Relaxed structures from a DFT study of these cases:
- a 2-atom Pd cluster on bare monoclinic HfO2(-111)
- a single Pd adatom on bare monoclinic HfO2(-111)
- a 3-atom Pd cluster on bare monoclinic HfO2(-111)
- a 4-atom Pd cluster on bare monoclinic HfO2(-111)
- a 5-atom Pd cluster on bare monoclinic HfO2(-111)
- a 6-atom Pd cluster on bare monoclinic HfO2(-111)

They can include metastable forms and reference structures, such as a clean host or a free molecule. Learned potentials proposed many of the starting structures, and made any amorphous part.

A slab (Hf36O72Pd4, net moment 2 μB), relaxed in r2SCAN+rVV10 with the first 36 atoms held:
112
Lattice="11.8704 0 0 -4.9449 11.0328 0 0 0 27.3" pbc="T T F"
O 7.924 3.174 2
O 2.319 6.852 2
O -3.286 10.529 2
O 10.59 0.416 2.448
O 4.985 4.093 2.448
O -0.62 7.771 2.448
O 4.385 0.5 2.553
O -1.22 4.177 2.553
O 5.045 7.855 2.553
O 8.164 0.628 2.949
Hf 9.442 2.306 2.904
O 2.559 4.306 2.949
Hf 3.837 5.984 2.904
O -3.046 7.983 2.949
Hf -1.768 9.662 2.904
O 1.771 1.988 3.136
O 8.036 5.665 3.136
O 2.431 9.343 3.136
Hf 3.79 2.556 3.16
Hf -1.815 6.234 3.16
Hf 4.451 9.911 3.16
Hf 6.25 0.095 3.445
Hf 0.579 0.316 3.425
Hf 0.645 3.772 3.445
Hf 6.844 3.994 3.425
Hf 6.91 7.45 3.445
Hf 1.239 7.671 3.425
O 5.826 2.098 3.943
O 0.221 5.776 3.943
O 6.486 9.454 3.943
O -0.571 2.208 4.154
O 5.695 5.886 4.154
O 0.09 9.564 4.154
O 8.513 3.06 4.492
O 2.908 6.738 4.492
O -2.697 10.416 4.492
O 3.737 2.902 5.134
O -1.881 6.578 5.116
O 4.402 10.243 5.132
O 6.64 0.182 5.496
O 1.032 3.835 5.501
O 7.291 7.543 5.495
O 0.239 0.269 5.733
O 6.494 3.943 5.733
O 0.879 7.623 5.727
Hf 5.483 2.027 6.027
Hf 6.146 9.374 6.034
Hf -0.115 5.706 6.051
O 4.211 0.433 6.166
O -1.383 4.098 6.216
O 4.878 7.786 6.219
Hf -0.284 2.238 6.274
Hf 5.989 5.926 6.284
Hf 0.37 9.592 6.265
O 9.632 1.673 6.544
Hf 8.537 3.544 6.492
Hf 2.926 7.182 6.504
Hf -2.663 10.899 6.488
O 4.064 5.343 6.579
O -1.564 9.046 6.599
Hf 8.379 0.092 6.725
Hf -2.839 7.434 6.735
Hf 2.765 3.787 6.757
O 2.436 9.181 7.018
O 1.776 1.844 7.076
O 8.02 5.519 7.051
O 1.644 5.597 7.237
O 7.218 1.924 7.283
O -3.988 9.29 7.29
O -1.173 6.559 7.576
O 5.197 10.265 7.647
O 4.522 2.862 7.653
O -0.302 2.567 8.307
O 6.019 6.409 8.305
O 0.439 10.172 8.267
O 8.839 3.557 8.613
O -2.369 10.948 8.627
O 3.262 7.234 8.653
O 2.447 3.717 8.841
O 3.101 11.031 8.813
O -3.175 7.37 8.86
O 0.778 7.51 9.165
Hf 2.103 9.1 9.209
Hf 1.449 1.777 9.297
Hf 7.615 1.99 9.331
Hf -3.589 9.38 9.334
O -0.02 5.099 9.403
Hf 7.666 5.471 9.367
Hf 1.936 5.725 9.455
Hf 4.493 3.191 9.612
O 6.505 3.775 9.63
Hf -1.151 6.902 9.589
Hf 5.146 10.618 9.613
O 0.255 0.143 9.723
Hf -1.233 3.501 9.82
O 6.362 8.857 9.823
O 5.733 1.443 9.923
Hf 5.089 7.195 9.893
Hf -0.504 10.791 9.88
O 9.476 1.599 10.235
O 4.031 5.214 10.21
O -1.727 8.998 10.228
O 3.278 1.669 10.333
O -2.341 5.329 10.351
O 3.942 9.105 10.36
O 0.372 2.708 10.801
O 6.61 6.305 10.801
O 1.014 9.807 10.776
Pd 2.227 8.012 11.648
Pd 1.445 4.291 11.707
Pd 0.279 6.51 12.098
Pd 3.428 5.825 12.176

A slab (Hf36O72Pd4, net moment 2 μB), relaxed in r2SCAN+rVV10 with the first 36 atoms held:
112
Lattice="11.8704 0 0 -4.9449 11.0328 0 0 0 27.3" pbc="T T F"
O 7.924 3.174 2
O 2.319 6.852 2
O -3.286 10.529 2
O 10.59 0.416 2.448
O 4.985 4.093 2.448
O -0.62 7.771 2.448
O 4.385 0.5 2.553
O -1.22 4.177 2.553
O 5.045 7.855 2.553
O 8.164 0.628 2.949
Hf 9.442 2.306 2.904
O 2.559 4.306 2.949
Hf 3.837 5.984 2.904
O -3.046 7.983 2.949
Hf -1.768 9.662 2.904
O 1.771 1.988 3.136
O 8.036 5.665 3.136
O 2.431 9.343 3.136
Hf 3.79 2.556 3.16
Hf -1.815 6.234 3.16
Hf 4.451 9.911 3.16
Hf 6.25 0.095 3.445
Hf 0.579 0.316 3.425
Hf 0.645 3.772 3.445
Hf 6.844 3.994 3.425
Hf 6.91 7.45 3.445
Hf 1.239 7.671 3.425
O 5.826 2.098 3.943
O 0.221 5.776 3.943
O 6.486 9.454 3.943
O -0.571 2.208 4.154
O 5.695 5.886 4.154
O 0.09 9.564 4.154
O 8.513 3.06 4.492
O 2.908 6.738 4.492
O -2.697 10.416 4.492
O 3.737 2.884 5.133
O -1.867 6.579 5.133
O 4.388 10.25 5.117
O 6.627 0.188 5.492
O 1.038 3.853 5.497
O 7.297 7.515 5.5
O 0.226 0.27 5.732
O 6.501 3.947 5.729
O 0.885 7.615 5.737
Hf 5.485 2.022 6.032
Hf -0.116 5.7 6.027
Hf 6.15 9.383 6.044
O 4.216 0.432 6.227
O -1.39 4.11 6.172
O 4.888 7.777 6.236
Hf -0.287 2.24 6.276
Hf 5.98 5.912 6.281
Hf 0.382 9.599 6.282
Hf 8.545 3.547 6.49
O 4.024 5.347 6.539
Hf 2.931 7.217 6.493
Hf -2.677 10.868 6.507
O 9.643 1.693 6.587
O -1.548 9.021 6.587
Hf 8.365 0.086 6.725
Hf 2.773 3.76 6.735
Hf -2.838 7.448 6.752
O 2.422 9.195 7.035
O 1.777 1.824 7.051
O 8.036 5.522 7.074
O -3.966 9.275 7.239
O 7.222 1.934 7.28
O 1.615 5.593 7.284
O 4.545 2.923 7.646
O -1.086 6.533 7.647
O 5.12 10.275 7.575
O -0.22 2.794 8.273
O 5.956 6.218 8.319
O 0.42 10.085 8.29
O 8.829 3.584 8.621
O 3.228 7.234 8.607
O -2.391 10.907 8.672
O 8.023 0.004 8.837
O 2.44 3.673 8.83
O -3.177 7.359 8.848
O 0.119 0.15 9.324
Hf 1.466 1.766 9.292
Hf 7.616 2.022 9.329
Hf 7.703 5.459 9.339
Hf 2.018 5.665 9.337
O 6.241 8.781 9.399
Hf 2.04 9.14 9.36
Hf -3.636 9.344 9.41
Hf 4.493 3.249 9.615
Hf -1.103 6.841 9.608
O 0.907 7.434 9.642
Hf 5.066 10.558 9.569
O 5.707 1.489 9.8
O 6.528 3.814 9.775
Hf 5.031 7.174 9.821
Hf -1.181 3.427 9.874
O 0.135 5.095 9.91
Hf -0.527 10.864 9.881
O -1.52 8.863 10.08
O 9.465 1.616 10.212
O 3.877 5.284 10.24
O 3.299 1.732 10.308
O -2.323 5.325 10.332
O 3.913 9.011 10.339
O 0.295 2.418 10.787
O 6.666 6.471 10.809
O 0.996 9.978 10.792
Pd -4.555 10.991 11.503
Pd 7.22 8.3 11.917
Pd -2.332 9.493 11.936
Pd -4.018 9.974 13.746

A slab (Hf36O72Pd4, net moment 2 μB), relaxed in r2SCAN+rVV10 with the first 36 atoms held:
112
Lattice="11.8704 0 0 -4.9449 11.0328 0 0 0 27.3" pbc="T T F"
O 7.924 3.174 2
O 2.319 6.852 2
O -3.286 10.529 2
O 10.59 0.416 2.448
O 4.985 4.093 2.448
O -0.62 7.771 2.448
O 4.385 0.5 2.553
O -1.22 4.177 2.553
O 5.045 7.855 2.553
O 8.164 0.628 2.949
Hf 9.442 2.306 2.904
O 2.559 4.306 2.949
Hf 3.837 5.984 2.904
O -3.046 7.983 2.949
Hf -1.768 9.662 2.904
O 1.771 1.988 3.136
O 8.036 5.665 3.136
O 2.431 9.343 3.136
Hf 3.79 2.556 3.16
Hf -1.815 6.234 3.16
Hf 4.451 9.911 3.16
Hf 6.25 0.095 3.445
Hf 0.579 0.316 3.425
Hf 0.645 3.772 3.445
Hf 6.844 3.994 3.425
Hf 6.91 7.45 3.445
Hf 1.239 7.671 3.425
O 5.826 2.098 3.943
O 0.221 5.776 3.943
O 6.486 9.454 3.943
O -0.571 2.208 4.154
O 5.695 5.886 4.154
O 0.09 9.564 4.154
O 8.513 3.06 4.492
O 2.908 6.738 4.492
O -2.697 10.416 4.492
O 3.732 2.901 5.121
O -1.865 6.566 5.131
O 4.398 10.261 5.134
O 6.637 0.164 5.5
O 1.027 3.864 5.495
O 7.301 7.534 5.495
O 0.226 0.263 5.736
O 6.491 3.947 5.732
O 0.897 7.624 5.731
Hf 5.489 2.027 6.044
Hf -0.117 5.699 6.032
Hf 6.145 9.379 6.027
O 4.223 0.423 6.218
O -1.39 4.11 6.214
O 4.871 7.787 6.164
Hf -0.281 2.246 6.285
Hf 5.977 5.918 6.275
Hf 0.376 9.592 6.277
Hf 8.534 3.518 6.5
Hf 2.939 7.229 6.496
O -1.579 9.028 6.547
Hf -2.674 10.898 6.492
O 9.659 1.668 6.591
O 4.044 5.363 6.601
Hf 2.767 3.757 6.734
Hf -2.832 7.444 6.728
Hf 8.369 0.09 6.755
O 1.758 1.842 7.041
O 8.041 5.507 7.042
O 2.427 9.204 7.073
O 7.24 1.921 7.242
O 1.619 5.61 7.282
O -3.995 9.273 7.279
O 4.454 2.872 7.601
O -1.065 6.593 7.642
O 5.175 10.212 7.65
O -0.241 2.74 8.295
O 6.056 6.504 8.265
O 0.355 9.944 8.307
O 3.237 7.258 8.621
O -2.39 10.911 8.604
O 8.845 3.575 8.657
O 2.429 3.686 8.847
O -3.163 7.358 8.822
O 8.04 0.025 8.857
O 6.389 3.847 9.252
Hf 7.739 5.455 9.268
Hf 2.016 5.703 9.328
Hf -3.603 9.347 9.329
Hf 1.388 1.789 9.356
Hf 7.608 2.027 9.391
Hf 2.076 9.165 9.369
O 5.621 1.423 9.518
O 0.236 0.091 9.637
Hf 4.422 3.22 9.595
Hf -1.111 6.928 9.609
Hf 5.154 10.536 9.611
O 0.919 7.494 9.736
O 0.108 5.175 9.815
Hf -0.596 10.816 9.835
Hf -1.175 3.516 9.896
Hf 5.077 7.125 9.859
O 6.392 8.786 9.912
O 9.674 1.531 10.115
O 3.87 5.298 10.214
O -1.74 8.964 10.236
O 3.258 1.652 10.331
O -2.305 5.419 10.304
O 3.938 9.016 10.33
O 0.351 2.628 10.793
O 6.565 6.116 10.781
O 1.012 10.095 10.807
Pd 6.638 3.899 11.52
Pd 6.256 1.35 11.716
Pd 8.749 2.221 11.919
Pd 7.1 2.717 13.746

A slab (Hf36O72Pd4), relaxed in PBEsol with the first 36 atoms held:
112
Lattice="11.8704 0 0 -4.9449 11.0328 0 0 0 27.3" pbc="T T F"
O 7.924 3.174 2
O 2.319 6.852 2
O -3.286 10.529 2
O 10.59 0.416 2.448
O 4.985 4.093 2.448
O -0.62 7.771 2.448
O 4.385 0.5 2.553
O -1.22 4.177 2.553
O 5.045 7.855 2.553
O 8.164 0.628 2.949
Hf 9.442 2.306 2.904
O 2.559 4.306 2.949
Hf 3.837 5.984 2.904
O -3.046 7.983 2.949
Hf -1.768 9.662 2.904
O 1.771 1.988 3.136
O 8.036 5.665 3.136
O 2.431 9.343 3.136
Hf 3.79 2.556 3.16
Hf -1.815 6.234 3.16
Hf 4.451 9.911 3.16
Hf 6.25 0.095 3.445
Hf 0.579 0.316 3.425
Hf 0.645 3.772 3.445
Hf 6.844 3.994 3.425
Hf 6.91 7.45 3.445
Hf 1.239 7.671 3.425
O 5.826 2.098 3.943
O 0.221 5.776 3.943
O 6.486 9.454 3.943
O -0.571 2.208 4.154
O 5.695 5.886 4.154
O 0.09 9.564 4.154
O 8.513 3.06 4.492
O 2.908 6.738 4.492
O -2.697 10.416 4.492
O 3.732 2.891 5.13
O -1.87 6.573 5.122
O 4.395 10.24 5.133
O 6.633 0.178 5.498
O 1.029 3.849 5.498
O 7.291 7.542 5.494
O 0.231 0.264 5.726
O 6.494 3.938 5.733
O 0.881 7.621 5.727
Hf 5.475 2.023 6.021
Hf -0.102 5.696 6.037
Hf 6.134 9.369 6.027
O 4.211 0.422 6.19
O -1.387 4.099 6.208
O 4.872 7.782 6.212
Hf -0.291 2.241 6.265
Hf 5.986 5.926 6.282
Hf 0.374 9.592 6.271
Hf 8.534 3.534 6.492
Hf 2.915 7.19 6.52
Hf -2.672 10.89 6.485
O 9.636 1.665 6.562
O 4.055 5.35 6.574
O -1.571 9.034 6.589
Hf 8.369 0.078 6.739
Hf -2.844 7.431 6.729
Hf 2.765 3.801 6.755
O 8.033 5.509 7.037
O 2.414 9.185 7.046
O 1.748 1.839 7.056
O 7.219 1.917 7.279
O 1.621 5.61 7.275
O -3.99 9.284 7.277
O 4.507 2.86 7.633
O -1.135 6.552 7.601
O 5.181 10.249 7.644
O -0.292 2.654 8.298
O 6.039 6.406 8.286
O 0.403 10.083 8.288
O 8.835 3.554 8.618
O 3.254 7.256 8.644
O -2.389 10.955 8.625
O 2.44 3.698 8.808
O -3.183 7.363 8.831
O 3.091 11.029 8.823
Hf 1.433 1.766 9.254
Hf 7.612 1.99 9.323
Hf 7.655 5.447 9.342
Hf 2.075 9.099 9.307
Hf -3.598 9.373 9.316
O 0.805 7.474 9.442
Hf 2.015 5.713 9.527
O 0.226 0.146 9.649
Hf 4.484 3.154 9.607
Hf -1.168 6.883 9.562
Hf 5.134 10.633 9.606
O 6.509 3.749 9.651
O 0.027 5.122 9.653
Hf -1.217 3.492 9.846
O 6.358 8.877 9.85
O 5.698 1.426 9.859
Hf 5.115 7.21 9.902
Hf -0.512 10.765 9.894
O 4.148 5.2 10.013
O 9.485 1.604 10.228
O -1.748 8.965 10.211
O -2.348 5.339 10.32
O 3.221 1.661 10.391
O 3.918 9.168 10.411
O 0.369 2.637 10.806
O 6.626 6.291 10.79
O 0.985 9.871 10.786
Pd 2.166 3.487 11.53
Pd 3.024 7.653 11.635
Pd 3.947 5.228 12.038
Pd 1.355 5.772 12.204

A slab (Hf36O72Pd4), relaxed in rev-vdW-DF2 with the first 36 atoms held:
112
Lattice="11.8704 0 0 -4.9449 11.0328 0 0 0 27.3" pbc="T T F"
O 7.924 3.174 2
O 2.319 6.852 2
O -3.286 10.529 2
O 10.59 0.416 2.448
O 4.985 4.093 2.448
O -0.62 7.771 2.448
O 4.385 0.5 2.553
O -1.22 4.177 2.553
O 5.045 7.855 2.553
O 8.164 0.628 2.949
Hf 9.442 2.306 2.904
O 2.559 4.306 2.949
Hf 3.837 5.984 2.904
O -3.046 7.983 2.949
Hf -1.768 9.662 2.904
O 1.771 1.988 3.136
O 8.036 5.665 3.136
O 2.431 9.343 3.136
Hf 3.79 2.556 3.16
Hf -1.815 6.234 3.16
Hf 4.451 9.911 3.16
Hf 6.25 0.095 3.445
Hf 0.579 0.316 3.425
Hf 0.645 3.772 3.445
Hf 6.844 3.994 3.425
Hf 6.91 7.45 3.445
Hf 1.239 7.671 3.425
O 5.826 2.098 3.943
O 0.221 5.776 3.943
O 6.486 9.454 3.943
O -0.571 2.208 4.154
O 5.695 5.886 4.154
O 0.09 9.564 4.154
O 8.513 3.06 4.492
O 2.908 6.738 4.492
O -2.697 10.416 4.492
O 3.727 2.894 5.147
O -1.873 6.575 5.136
O 4.391 10.241 5.146
O 6.638 0.18 5.512
O 1.035 3.849 5.513
O 7.295 7.543 5.508
O 0.229 0.262 5.745
O 0.88 7.619 5.749
O 6.489 3.937 5.753
Hf 5.474 2.027 6.042
Hf 6.135 9.373 6.048
Hf -0.101 5.699 6.059
O 4.209 0.422 6.21
O -1.388 4.098 6.229
O 4.87 7.781 6.24
Hf -0.291 2.241 6.289
Hf 5.986 5.926 6.309
Hf 0.375 9.593 6.296
Hf 8.531 3.53 6.512
Hf 2.913 7.183 6.545
Hf -2.674 10.884 6.505
O 9.632 1.661 6.575
O 4.053 5.343 6.596
O -1.571 9.029 6.608
Hf 8.367 0.071 6.765
Hf 2.76 3.792 6.79
Hf -2.844 7.422 6.756
O 1.751 1.836 7.088
O 8.032 5.507 7.065
O 2.416 9.179 7.079
O 7.21 1.913 7.317
O 1.615 5.603 7.313
O -3.996 9.277 7.315
O -1.133 6.545 7.641
O 4.509 2.851 7.679
O 5.186 10.244 7.684
O -0.302 2.631 8.34
O 6.026 6.388 8.333
O 0.399 10.076 8.333
O 8.839 3.551 8.652
O 3.254 7.247 8.694
O -2.383 10.946 8.657
O 2.438 3.693 8.866
O -3.184 7.353 8.875
O 3.088 11.025 8.863
Hf 1.432 1.759 9.305
Hf 7.606 1.984 9.376
Hf 7.653 5.446 9.4
Hf 2.077 9.096 9.36
Hf -3.6 9.364 9.368
O 0.801 7.469 9.503
Hf 2.007 5.704 9.595
Hf -1.17 6.872 9.618
O 0.23 0.138 9.717
Hf 4.479 3.15 9.665
O 6.503 3.749 9.707
O 0.024 5.104 9.693
Hf 5.134 10.629 9.66
O 5.697 1.419 9.923
Hf -1.228 3.478 9.905
O 6.355 8.862 9.898
Hf 5.103 7.198 9.965
Hf -0.518 10.757 9.957
O 4.127 5.191 10.123
O 9.472 1.6 10.304
O -1.755 8.957 10.286
O -2.351 5.327 10.4
O 3.217 1.643 10.457
O 3.92 9.165 10.469
O 0.364 2.624 10.867
O 6.629 6.287 10.859
O 0.996 9.873 10.853
Pd 2.147 3.47 11.661
Pd 3.02 7.661 11.748
Pd 3.96 5.208 12.19
Pd 1.321 5.776 12.306

A slab (Hf36O72Pd4, net moment 2 μB), relaxed in PBEsol with the first 36 atoms held:
112
Lattice="11.8704 0 0 -4.9449 11.0328 0 0 0 27.3" pbc="T T F"
O 7.924 3.174 2
O 2.319 6.852 2
O -3.286 10.529 2
O 10.59 0.416 2.448
O 4.985 4.093 2.448
O -0.62 7.771 2.448
O 4.385 0.5 2.553
O -1.22 4.177 2.553
O 5.045 7.855 2.553
O 8.164 0.628 2.949
Hf 9.442 2.306 2.904
O 2.559 4.306 2.949
Hf 3.837 5.984 2.904
O -3.046 7.983 2.949
Hf -1.768 9.662 2.904
O 1.771 1.988 3.136
O 8.036 5.665 3.136
O 2.431 9.343 3.136
Hf 3.79 2.556 3.16
Hf -1.815 6.234 3.16
Hf 4.451 9.911 3.16
Hf 6.25 0.095 3.445
Hf 0.579 0.316 3.425
Hf 0.645 3.772 3.445
Hf 6.844 3.994 3.425
Hf 6.91 7.45 3.445
Hf 1.239 7.671 3.425
O 5.826 2.098 3.943
O 0.221 5.776 3.943
O 6.486 9.454 3.943
O -0.571 2.208 4.154
O 5.695 5.886 4.154
O 0.09 9.564 4.154
O 8.513 3.06 4.492
O 2.908 6.738 4.492
O -2.697 10.416 4.492
O 3.735 2.881 5.133
O -1.869 6.573 5.133
O 4.386 10.246 5.117
O 6.624 0.189 5.491
O 1.035 3.853 5.497
O 7.294 7.514 5.499
O 0.229 0.269 5.726
O 6.504 3.946 5.725
O 0.888 7.614 5.732
Hf 5.48 2.017 6.026
Hf -0.119 5.695 6.021
Hf 6.146 9.377 6.038
O 4.212 0.429 6.226
O -1.393 4.106 6.174
O 4.884 7.775 6.236
Hf -0.285 2.24 6.273
Hf 5.981 5.913 6.279
Hf 0.382 9.601 6.28
Hf 8.54 3.544 6.488
O 4.025 5.347 6.54
Hf 2.926 7.214 6.494
Hf -2.683 10.864 6.507
O 9.642 1.694 6.584
O -1.548 9.02 6.582
Hf 8.365 0.089 6.727
Hf 2.773 3.762 6.738
Hf -2.837 7.45 6.753
O 2.415 9.195 7.038
O 1.772 1.822 7.053
O 8.031 5.521 7.078
O -3.967 9.271 7.234
O 7.221 1.934 7.277
O 1.616 5.588 7.282
O 4.544 2.923 7.64
O -1.084 6.534 7.64
O 5.117 10.279 7.568
O -0.22 2.793 8.272
O 5.956 6.223 8.319
O 0.412 10.083 8.29
O 8.825 3.584 8.62
O 3.221 7.232 8.607
O -2.396 10.901 8.67
O 8.018 0.001 8.832
O 2.437 3.667 8.829
O -3.171 7.356 8.844
O 0.111 0.146 9.311
Hf 1.468 1.756 9.289
Hf 7.615 2.022 9.325
Hf 7.703 5.457 9.332
Hf 2.019 5.661 9.334
O 6.231 8.78 9.377
Hf 2.034 9.134 9.353
Hf -3.642 9.339 9.407
Hf 4.491 3.247 9.608
Hf -1.104 6.831 9.602
O 0.903 7.426 9.646
Hf 5.056 10.553 9.564
O 5.707 1.493 9.809
O 6.525 3.817 9.772
Hf 5.029 7.177 9.819
Hf -1.183 3.418 9.868
O 0.135 5.087 9.914
Hf -0.528 10.861 9.887
O -1.516 8.855 10.093
O 9.459 1.612 10.204
O 3.878 5.279 10.231
O 3.301 1.728 10.298
O -2.321 5.317 10.32
O 3.908 9.008 10.328
O 0.283 2.394 10.787
O 6.674 6.483 10.808
O 0.997 9.975 10.787
Pd -4.562 10.995 11.455
Pd 7.188 8.303 11.877
Pd -2.367 9.495 11.895
Pd -4.047 9.977 13.694

A slab (Hf36O72Pd4, net moment 2 μB), relaxed in rev-vdW-DF2 with the first 36 atoms held:
112
Lattice="11.8704 0 0 -4.9449 11.0328 0 0 0 27.3" pbc="T T F"
O 7.924 3.174 2
O 2.319 6.852 2
O -3.286 10.529 2
O 10.59 0.416 2.448
O 4.985 4.093 2.448
O -0.62 7.771 2.448
O 4.385 0.5 2.553
O -1.22 4.177 2.553
O 5.045 7.855 2.553
O 8.164 0.628 2.949
Hf 9.442 2.306 2.904
O 2.559 4.306 2.949
Hf 3.837 5.984 2.904
O -3.046 7.983 2.949
Hf -1.768 9.662 2.904
O 1.771 1.988 3.136
O 8.036 5.665 3.136
O 2.431 9.343 3.136
Hf 3.79 2.556 3.16
Hf -1.815 6.234 3.16
Hf 4.451 9.911 3.16
Hf 6.25 0.095 3.445
Hf 0.579 0.316 3.425
Hf 0.645 3.772 3.445
Hf 6.844 3.994 3.425
Hf 6.91 7.45 3.445
Hf 1.239 7.671 3.425
O 5.826 2.098 3.943
O 0.221 5.776 3.943
O 6.486 9.454 3.943
O -0.571 2.208 4.154
O 5.695 5.886 4.154
O 0.09 9.564 4.154
O 8.513 3.06 4.492
O 2.908 6.738 4.492
O -2.697 10.416 4.492
O 3.731 2.881 5.148
O -1.873 6.577 5.148
O 4.384 10.249 5.132
O 6.628 0.19 5.505
O 1.04 3.855 5.51
O 7.299 7.518 5.513
O 0.226 0.266 5.749
O 6.499 3.943 5.746
O 0.883 7.612 5.753
Hf 5.481 2.02 6.048
Hf -0.119 5.698 6.043
Hf 6.148 9.38 6.059
O 4.21 0.428 6.25
O -1.395 4.105 6.194
Hf -0.285 2.241 6.298
Hf 5.981 5.914 6.303
O 4.882 7.774 6.255
Hf 0.383 9.601 6.306
Hf 8.537 3.538 6.509
Hf 2.923 7.208 6.515
Hf -2.685 10.858 6.53
O 9.641 1.688 6.605
O 4.022 5.342 6.559
O -1.551 9.015 6.604
Hf 8.364 0.079 6.756
Hf 2.771 3.752 6.767
Hf -2.841 7.44 6.785
O 1.77 1.819 7.084
O 8.03 5.518 7.103
O 2.416 9.191 7.064
O 7.215 1.926 7.316
O 1.608 5.583 7.322
O -3.976 9.267 7.282
O 5.123 10.268 7.612
O 4.548 2.916 7.684
O -1.086 6.522 7.684
O -0.231 2.781 8.316
O 0.408 10.073 8.335
O 5.944 6.205 8.361
O 3.227 7.228 8.642
O 8.827 3.58 8.656
O -2.395 10.899 8.711
O 2.437 3.661 8.874
O -3.178 7.348 8.894
O 3.073 11.026 8.879
Hf 1.461 1.755 9.344
O 0.11 0.141 9.38
Hf 7.611 2.015 9.377
Hf 7.698 5.45 9.388
Hf 2.015 5.656 9.387
O 6.233 8.769 9.445
Hf 2.034 9.131 9.411
Hf -3.641 9.334 9.469
Hf 5.056 10.545 9.622
Hf 4.487 3.238 9.668
Hf -1.109 6.825 9.659
O 0.9 7.425 9.702
O 6.522 3.808 9.839
O 5.702 1.478 9.854
Hf -1.191 3.413 9.931
Hf 5.023 7.161 9.882
Hf -0.537 10.851 9.946
O 0.132 5.08 9.97
O -1.528 8.851 10.15
O 9.452 1.608 10.28
O 3.868 5.275 10.308
O 3.292 1.722 10.377
O -2.331 5.31 10.399
O 3.905 8.997 10.407
O 0.292 2.405 10.853
O 6.669 6.463 10.872
O 0.998 9.968 10.857
Pd -4.568 10.983 11.569
Pd 7.205 8.279 11.999
Pd -2.332 9.484 12.011
Pd -4.026 9.975 13.837

A slab (Hf36O72Pd5, net moment 2 μB), relaxed in r2SCAN+rVV10 with the first 36 atoms held:
113
Lattice="11.8704 0 0 -4.9449 11.0328 0 0 0 27.3" pbc="T T F"
O 7.924 3.174 2
O 2.319 6.852 2
O -3.286 10.529 2
O 10.59 0.416 2.448
O 4.985 4.093 2.448
O -0.62 7.771 2.448
O 4.385 0.5 2.553
O -1.22 4.177 2.553
O 5.045 7.855 2.553
O 8.164 0.628 2.949
Hf 9.442 2.306 2.904
O 2.559 4.306 2.949
Hf 3.837 5.984 2.904
O -3.046 7.983 2.949
Hf -1.768 9.662 2.904
O 1.771 1.988 3.136
O 8.036 5.665 3.136
O 2.431 9.343 3.136
Hf 3.79 2.556 3.16
Hf -1.815 6.234 3.16
Hf 4.451 9.911 3.16
Hf 6.25 0.095 3.445
Hf 0.579 0.316 3.425
Hf 0.645 3.772 3.445
Hf 6.844 3.994 3.425
Hf 6.91 7.45 3.445
Hf 1.239 7.671 3.425
O 5.826 2.098 3.943
O 0.221 5.776 3.943
O 6.486 9.454 3.943
O -0.571 2.208 4.154
O 5.695 5.886 4.154
O 0.09 9.564 4.154
O 8.513 3.06 4.492
O 2.908 6.738 4.492
O -2.697 10.416 4.492
O 3.731 2.894 5.133
O -1.87 6.569 5.127
O 4.402 10.245 5.132
O 6.636 0.18 5.496
O 1.035 3.842 5.507
O 7.296 7.543 5.497
O 0.231 0.259 5.727
O 6.495 3.94 5.744
O 0.884 7.621 5.734
Hf 5.472 2.031 6.041
Hf -0.105 5.699 6.046
Hf 6.149 9.377 6.035
O 4.213 0.42 6.178
O -1.373 4.096 6.239
O 4.87 7.793 6.2
Hf -0.28 2.234 6.28
Hf 5.976 5.93 6.285
Hf 0.368 9.602 6.275
O 9.631 1.666 6.542
Hf 8.541 3.525 6.485
Hf 2.926 7.199 6.491
Hf -2.668 10.899 6.495
O 4.051 5.356 6.559
O -1.572 9.036 6.596
Hf 8.376 0.08 6.724
Hf -2.838 7.433 6.733
Hf 2.784 3.757 6.774
O 8.041 5.503 7.044
O 2.414 9.2 7.028
O 1.747 1.829 7.066
O 7.221 1.908 7.278
O 1.644 5.601 7.261
O -3.984 9.291 7.29
O 4.489 2.831 7.649
O -1.132 6.564 7.609
O 5.19 10.251 7.653
O -0.32 2.557 8.325
O 6.104 6.504 8.262
O 0.424 10.126 8.293
O 8.821 3.556 8.606
O 3.196 7.347 8.638
O -2.374 10.953 8.646
O 2.361 3.626 8.85
O -3.173 7.355 8.848
O 3.094 11.019 8.824
Hf 7.59 1.974 9.326
Hf 7.678 5.437 9.287
Hf 2.125 9.137 9.267
Hf -3.607 9.371 9.338
Hf 1.418 1.783 9.361
Hf 2.073 5.668 9.388
O 0.803 7.481 9.388
O -0.016 5.101 9.548
O 4.116 5.246 9.519
O 6.522 3.755 9.59
Hf -1.201 6.878 9.596
Hf 5.148 10.587 9.623
Hf 4.481 3.218 9.677
O 0.24 0.119 9.75
Hf -1.265 3.439 9.842
O 6.368 8.823 9.846
O 5.718 1.403 9.902
Hf 5.036 7.168 9.857
Hf -0.539 10.79 9.894
O 9.454 1.596 10.242
O -1.756 8.965 10.232
O -2.378 5.324 10.331
O 3.948 9.086 10.325
O 3.234 1.617 10.451
O 0.345 2.727 10.835
O 6.566 6.204 10.802
O 0.938 9.763 10.821
Pd 0.796 4.93 11.593
Pd 0.947 7.601 11.551
Pd 3.039 3.53 11.936
Pd 5.295 4.844 11.908
Pd 3.123 6.161 12.067
